Relaxed surfaces of Os3Ge3AlGa (P-4)

Miller indices refer to the conventional cell with roughly a = 5.9 Å, c = 13.9 Å. A slab's termination, or an adsorbate's site, needn't be the most stable one. Unless it was free, the lattice is the bulk crystal's, which may come from another functional.

A (103) slab (12 Al, 12 Ga, 36 Ge and 36 Os atoms), relaxed in r2SCAN with the first 42 atoms held:
96
Lattice="5.855 0 0 0 22.4379 0 0 0 25.3016" pbc="T T F"
Al 1.084 10.757 10.538
Ga 1.825 21.967 10.552
Al 4.935 3.603 10.683
Ga 3.831 14.833 10.667
Ge 2.063 8.245 10.825
Ge 0.88 19.415 10.833
Ge 3.907 1.177 10.945
Ge 4.877 12.374 10.919
Ge 1.226 5.202 11.121
Ge 1.659 16.423 11.15
Al 4.771 9.317 11.683
Ga 4.03 20.552 11.677
Al 0.92 1.905 12.032
Ga 2.024 13.106 12.04
Os 2.928 3.361 12.121
Os 2.928 10.832 12.11
Os 0 14.59 12.133
Os 0 7.138 12.168
Os 2.928 18.348 12.156
Os 0 22.105 12.179
Ge 3.792 5.58 12.943
Ge 4.975 16.818 12.898
Os 2.928 0.322 13.002
Os 0 11.519 12.975
Os 0 4.104 13.055
Os 2.928 7.886 13.109
Os 2.928 15.323 13.055
Os 0 19.126 13.135
Ge 0.978 9.323 13.344
Ge 1.948 20.563 13.371
Ge 4.629 1.972 13.688
Ge 4.196 13.218 13.697
Al 1.084 6.174 14.181
Ga 1.825 17.383 14.195
Ga 3.831 10.25 14.31
Al 4.935 21.457 14.326
Ge 2.063 3.661 14.468
Ge 0.88 14.832 14.476
Ge 4.877 7.79 14.562
Ge 3.907 19.031 14.588
Ge 1.226 0.618 14.765
Ge 1.659 11.84 14.793
Ge 1.043 2.155 7.33
Ge 4.583 17.244 7.411
Ge 4.292 5.983 7.528
Ge 1.45 21.024 7.745
Ge 1.534 9.884 7.864
Ga 4.03 2.657 8.033
Al 4.611 13.875 8.129
Ga 1.835 17.766 8.265
Al 1.066 6.411 8.401
Os 2.78 0.547 8.525
Os 0.028 4.194 8.501
Os 2.979 7.895 8.589
Os 5.847 11.704 8.609
Os 2.986 15.672 8.594
Os 5.774 19.191 8.605
Ge 1.146 13.916 8.916
Ge 4.845 21.456 9.012
Ge 3.929 10.144 9.068
Os 0.076 16.082 9.283
Os 2.966 4.883 9.385
Os 0.028 8.67 9.428
Os 2.986 12.398 9.411
Os 2.916 19.956 9.417
Os 5.811 1.26 9.497
Ge 1.934 2.707 9.74
Ge 4.117 17.757 9.996
Ge 4.546 6.613 10.147
Al 4.787 4.706 15.299
Ga 4.02 15.923 15.257
Al 0.936 19.756 15.522
Os 0.015 10.065 15.745
Os 0.047 2.524 15.799
Os 2.84 6.202 15.827
Os 2.918 13.75 15.753
Os 2.955 21.251 15.76
Os 5.792 17.572 15.888
Ga 1.934 8.499 16.176
Ge 4.048 1.031 16.648
Os 5.8 6.841 16.572
Os 2.993 10.765 16.637
Ge 4.825 12.34 16.593
Os 2.985 3.28 16.729
Os 5.843 14.587 16.744
Os 2.862 18.307 16.704
Os 0.061 21.838 16.679
Ge 1.113 4.753 17.04
Ge 1.689 16.205 17.169
Ge 4.355 8.776 17.279
Ge 4.87 19.638 17.262
Al 1.58 1.278 17.408
Ga 1.421 12.546 17.48
Al 4.437 16.425 17.729
Ga 4.282 5.139 17.807
Ge 1.895 20.445 17.887

A (001) slab (8 Al, 8 Ga, 24 Ge and 24 Os atoms), relaxed in r2SCAN:
64
Lattice="8.2803 0 0 0 8.2803 0 0 0 28.3416" pbc="T T F"
Os 4.14 0 7.342
Ge 4.35 2.386 7.624
Ge 3.931 5.895 7.624
Ge 7.987 1.962 8.064
Ge 0.293 6.319 8.064
Os 2.132 2.004 8.595
Os 6.149 6.276 8.595
Ga 5.713 0.368 9.14
Ga 6.675 3.923 9.051
Ga 1.606 4.357 9.051
Ga 2.568 7.912 9.14
Os 4.14 4.14 9.338
Os 0 0 9.593
Ge 3.575 2.043 10.668
Os 6.292 2.109 10.714
Ge 0.708 2.16 10.681
Ge 7.572 6.121 10.681
Os 1.988 6.171 10.714
Ge 4.706 6.237 10.668
Os 4.14 0 11.848
Al 6.855 0.085 11.939
Os 0 4.14 11.873
Al 1.425 8.195 11.939
Al 5.564 4.012 11.997
Al 2.716 4.268 11.997
Os 2.088 2.075 12.946
Os 6.192 6.205 12.946
Ge 7.643 2.277 13.316
Ge 0.637 6.004 13.316
Ge 4.644 1.746 13.477
Ge 3.636 6.534 13.477
Os 0 0 14.171
Os 4.14 4.14 14.171
Ge 1.746 3.636 14.864
Ge 6.534 4.644 14.864
Ge 2.277 0.637 15.026
Ge 6.004 7.643 15.026
Os 6.205 2.088 15.396
Os 2.075 6.192 15.396
Al 4.012 2.716 16.344
Al 4.268 5.564 16.344
Al 0.085 1.425 16.403
Al 8.195 6.855 16.403
Os 4.14 0 16.469
Os 0 4.14 16.494
Os 2.109 1.988 17.627
Os 6.171 6.292 17.627
Ge 6.121 0.708 17.66
Ge 6.237 3.575 17.674
Ge 2.043 4.706 17.674
Ge 2.16 7.572 17.66
Os 0 0 18.749
Os 4.14 4.14 19.003
Ga 0.368 2.568 19.201
Ga 7.912 5.713 19.201
Ga 3.923 1.606 19.29
Ga 4.357 6.675 19.29
Os 6.276 2.132 19.747
Os 2.004 6.149 19.747
Ge 1.962 0.293 20.277
Ge 6.319 7.987 20.277
Ge 2.386 3.931 20.717
Ge 5.895 4.35 20.717
Os 0 4.14 21

A (103) slab (12 Al, 12 Ga, 36 Ge and 36 Os atoms), relaxed in r2SCAN with the first 42 atoms held:
96
Lattice="5.855 0 0 0 22.4379 0 0 0 25.1669" pbc="T T F"
Al 1.084 19.924 10.546
Ga 1.825 8.696 10.56
Ga 3.831 1.562 10.675
Al 4.935 12.77 10.69
Ge 0.88 6.145 10.841
Ge 2.063 17.412 10.833
Ge 4.877 21.541 10.927
Ge 3.907 10.344 10.953
Ge 1.226 14.369 11.129
Ge 1.659 3.153 11.158
Ga 4.03 7.281 11.684
Al 4.771 18.484 11.691
Al 0.92 11.072 12.04
Ga 2.024 22.274 12.047
Os 0 1.319 12.141
Os 2.928 12.528 12.129
Os 2.928 19.999 12.118
Os 2.928 5.077 12.164
Os 0 8.834 12.186
Os 0 16.305 12.176
Ge 4.975 3.547 12.906
Os 2.928 9.489 13.01
Ge 3.792 14.747 12.951
Os 0 20.687 12.983
Os 2.928 2.052 13.063
Os 0 5.855 13.143
Os 0 13.271 13.063
Os 2.928 17.053 13.117
Ge 1.948 7.292 13.379
Ge 0.978 18.49 13.352
Ge 4.629 11.139 13.696
Ge 4.196 22.385 13.705
Ga 1.825 4.112 14.203
Al 1.084 15.341 14.189
Al 4.935 8.186 14.334
Ga 3.831 19.417 14.318
Ge 0.88 1.561 14.484
Ge 2.063 12.828 14.476
Ge 3.907 5.76 14.596
Ge 4.877 16.957 14.57
Ge 1.226 9.785 14.772
Ge 1.659 21.007 14.801
Ge 1.892 0.111 7.317
Ge 1.045 11.315 7.344
Ge 4.541 3.898 7.466
Ge 4.287 15.156 7.521
Ge 1.467 7.719 7.739
Ge 1.494 18.944 7.767
Ga 4.033 11.824 8.049
Al 4.773 0.641 8.111
Ga 1.843 4.37 8.29
Al 1.078 15.589 8.386
Os 2.887 2.162 8.491
Os 2.783 9.704 8.538
Os 0.032 13.371 8.516
Os 0.136 20.917 8.545
Os 5.803 5.873 8.6
Os 2.988 17.082 8.593
Ge 4.849 8.158 8.992
Ge 3.92 19.358 9.09
Os 5.803 2.828 9.372
Os 2.921 6.653 9.426
Os 2.969 14.058 9.391
Os 0.021 17.869 9.422
Os 2.982 21.62 9.44
Os 5.81 10.411 9.498
Ge 1.002 0.649 9.73
Ge 1.93 11.878 9.746
Ge 4.176 4.553 10.085
Ge 4.572 15.778 10.136
Ga 3.958 2.685 15.291
Al 4.771 13.889 15.304
Os 2.937 0.447 15.738
Os 0.015 19.229 15.748
Os 2.946 8.039 15.796
Os 0.057 11.717 15.797
Os 2.838 15.399 15.83
Os 0.003 4.256 15.858
Al 0.999 6.5 15.873
Ga 1.934 17.68 16.202
Os 2.946 4.809 16.602
Os 5.804 8.681 16.621
Ge 4.008 10.287 16.581
Os 5.803 16.04 16.588
Os 2.996 19.934 16.649
Ge 4.835 21.495 16.595
Os 0.002 1.29 16.743
Os 2.972 12.488 16.725
Ge 1.094 13.943 17.019
Ge 4.572 6.596 17.2
Ge 1.589 2.959 17.344
Ge 4.348 17.952 17.289
Al 1.601 10.399 17.37
Ga 1.434 21.718 17.485
Al 4.415 3.068 17.728
Ga 4.26 14.356 17.807

A (110) slab (12 Al, 12 Ga, 36 Ge and 36 Os atoms), relaxed in r2SCAN with the first 32 atoms held:
96
Lattice="8.2803 0 0 0 13.9616 0 0 0 26.0696" pbc="T T F"
Ga 4.281 9.155 11.332
Al 8.164 11.792 11.33
Ge 3.548 0.831 11.728
Ge 0.551 6.174 11.709
Os 6.21 1.194 11.983
Os 2.07 3.447 11.983
Ge 4.826 3.473 11.984
Ge 7.594 3.473 11.983
Os 6.21 5.803 11.983
Os 2.07 8.159 11.983
Os 6.21 10.515 11.983
Os 2.07 12.768 11.983
Ge 0.592 0.831 12.239
Ge 3.589 6.174 12.258
Ga 8.139 9.155 12.634
Al 4.256 11.792 12.636
Ge 2.071 10.488 13.367
Ge 5.936 7.788 13.503
Ge 6.466 13.131 13.461
Al 2.723 2.169 13.937
Ga 1.419 4.807 13.913
Os 4.14 0 14.053
Os 0 2.395 14.053
Os 4.14 4.552 14.053
Os 0 6.981 14.053
Os 4.14 9.41 14.053
Os 0 11.566 14.053
Al 5.557 2.169 14.17
Ga 6.861 4.807 14.194
Ge 2.345 7.788 14.604
Ge 1.815 13.131 14.645
Ge 6.21 10.488 14.739
Ga 0.073 9.263 7.207
Ge 4.415 6.57 7.45
Al 3.964 11.869 7.364
Ge 8.038 0.49 7.489
Ge 3.502 3.439 7.648
Ge 0.501 3.492 7.657
Os 6.08 3.253 7.83
Os 2.101 1.285 7.906
Os 2.123 5.655 7.91
Ge 4.707 1.04 7.977
Os 6.321 8.039 8.006
Os 6.128 12.961 8.001
Os 2.049 10.457 8.115
Ge 8.05 6.344 8.202
Ga 4.115 9.198 8.276
Al 0.071 11.824 8.476
Ge 6.207 10.511 8.889
Ge 1.897 7.954 9.12
Ge 2.338 13.089 9.228
Ga 5.637 4.875 9.624
Al 6.852 2.095 9.747
Os 4.099 2.452 9.948
Os 8.271 4.505 9.903
Os 4.116 6.969 9.944
Os 0.053 0.004 9.967
Al 1.398 2.249 9.964
Ga 2.771 4.739 10.028
Os 8.218 9.468 10.012
Os 4.194 11.533 10.013
Ge 6.442 7.817 10.489
Ge 5.964 13.17 10.48
Ge 2.07 10.485 10.63
Ga 0.123 9.14 15.473
Al 4.026 11.8 15.492
Ge 4.629 6.241 15.778
Ge 7.622 0.928 15.909
Os 2.085 10.459 16.048
Os 2.093 1.251 16.149
Os 6.24 3.34 16.15
Ge 0.716 3.473 16.106
Ge 3.456 3.5 16.123
Os 2.083 5.756 16.116
Os 6.186 8.161 16.059
Os 6.227 12.781 16.064
Ge 4.732 0.867 16.369
Ge 7.765 6.208 16.416
Al 0.129 11.774 16.868
Ga 4.034 9.186 16.994
Ge 6.227 10.524 17.614
Ge 1.883 7.65 17.775
Ge 2.267 13.305 17.757
Os 0.037 9.278 18.034
Os 4.09 11.687 18.039
Os 8.201 0.124 18.092
Os 4.276 2.537 18.122
Os 0.045 4.51 18.119
Os 4.246 6.798 18.075
Al 1.406 2.277 18.406
Al 6.922 2.341 18.415
Ga 5.705 4.727 18.363
Ga 2.702 4.709 18.477
Ge 6.411 7.824 18.643
Ge 5.948 13.224 18.61
Ge 2.036 10.519 18.673

A (113) slab (16 Al, 16 Ga, 48 Ge and 48 Os atoms), relaxed in r2SCAN with the first 48 atoms held:
128
Lattice="8.2803 0 0 4.1401 18.6867 0 0 0 27.5465" pbc="T T F"
Al 4.024 5.117 11.447
Ge 7.73 16.237 11.499
Ge 1.815 6.665 11.72
Os 4.14 7.679 11.83
Os 8.28 13.832 11.762
Ga 5.559 14.116 11.826
Os 8.28 1.527 11.898
Ga 11.001 13.929 12.037
Ge 6.211 2.789 12.102
Al 8.396 4.249 12.423
Os 6.21 5.412 12.583
Os 10.35 11.631 12.574
Ge 4.826 11.65 12.592
Ge 7.594 11.651 12.591
Os 6.21 17.903 12.613
Ga 4.281 0.393 12.789
Ge 2.069 1.876 13.127
Al 2.723 9.377 13.185
Os 4.14 3.138 13.331
Al 5.557 9.223 13.359
Os 8.28 9.469 13.422
Os 4.14 15.647 13.377
Ge 10.076 16.616 13.501
Ge 7.688 7.094 13.738
Ga 12.28 18.214 13.762
Ge 2.325 4.7 13.929
Ge 4.732 6.755 14.12
Os 6.21 13.391 14.14
Os 6.21 0.976 14.179
Os 2.07 7.195 14.17
Ge 8.831 13.851 14.182
Ge 6.485 15.884 14.324
Al 8.164 2.365 14.54
Ge 3.589 13.485 14.592
Ge 5.955 3.913 14.813
Os 8.28 4.928 14.923
Os 4.14 11.08 14.855
Ga 9.699 11.364 14.919
Os 8.28 17.462 14.991
Ga 6.861 11.177 15.13
Ge 2.071 0.037 15.195
Al 4.256 1.497 15.516
Os 2.07 2.66 15.676
Ge 3.454 8.899 15.685
Os 6.21 8.879 15.668
Ge 8.966 8.898 15.686
Os 10.35 15.151 15.706
Ga 4.281 16.328 15.882
Os 8.236 2.51 7.416
Ge 6 3.591 7.389
Ga 8.231 4.982 7.544
Os 1.939 0.343 8.128
Ge 4.325 0.892 8.08
Ge 2.288 2.82 8.103
Al 8.515 7.584 8.136
Ge 7.758 0.25 8.154
Os 6.327 6.507 8.29
Ge 6.407 9.015 8.66
Os 4.129 4.324 8.808
Os 4.219 16.618 8.779
Ga 6.797 16.777 8.754
Ga 10.03 17.038 8.816
Ge 2.145 5.699 8.961
Os 8.581 10.07 8.955
Ge 3.8 14.296 9.11
Al 4.22 7.057 9.322
Os 6.16 1.901 9.44
Ge 8.741 14.456 9.366
Os 6.241 14.56 9.598
Os 2.031 8.198 9.671
Ga 8.412 3.111 9.777
Al 7.007 12.144 9.903
Ge 6.213 4.596 10.059
Al 9.866 12.151 10.085
Os 8.33 5.791 10.259
Os 8.32 18.371 10.265
Ge 3.746 9.841 10.364
Os 4.209 12.29 10.355
Ge 1.782 0.648 10.467
Ga 4.008 2.276 10.672
Ge 6.514 7.429 10.871
Os 2.091 3.728 11.111
Os 6.241 9.955 11.05
Os 10.301 16.158 11.124
Ge 4.663 16.568 11.113
Ge 9.109 9.718 11.211
Ge 10.643 18.631 11.229
Ge 10.363 17.707 16.276
Os 8.247 0.371 16.373
Al 1.456 6.452 16.432
Al 6.945 6.625 16.38
Os 8.351 12.914 16.498
Ge 5.919 13.791 16.541
Os 4.207 6.758 16.565
Ga 8.12 15.494 16.828
Ge 6.427 1.928 16.923
Ge 3.533 4.376 16.944
Ge 8.814 3.967 17.153
Os 6.177 4.439 17.244
Os 10.376 10.548 17.165
Ge 4.704 10.96 17.316
Os 6.175 17.053 17.308
Ge 10.731 13.041 17.384
Al 8.203 18.343 17.532
Ge 1.82 1.165 17.797
Os 8.352 8.285 17.932
Os 4.182 2.192 18.039
Os 4.137 14.726 17.973
Ga 5.795 8.365 18.088
Ge 7.918 10.782 18.057
Ga 2.656 8.352 18.244
Os 6.233 12.495 18.535
Ge 10.365 15.897 18.529
Al 4.108 17.332 18.561
Os 2.168 5.94 18.652
Os 10.337 18.611 18.752
Ga 8.34 13.791 18.944
Ge 4.709 6.036 18.957
Ge 7.949 6.148 19.033
Ge 6.092 14.902 19.346
Os 8.141 16.331 19.294
Al 6.029 3.262 19.426
Os 8.45 3.85 19.482
Al 2.746 3.77 19.552
Ge 7.885 1.439 19.832
Ge 6.345 17.858 19.789
Ge 4.369 0.736 20.166
Os 1.992 1.552 20.159
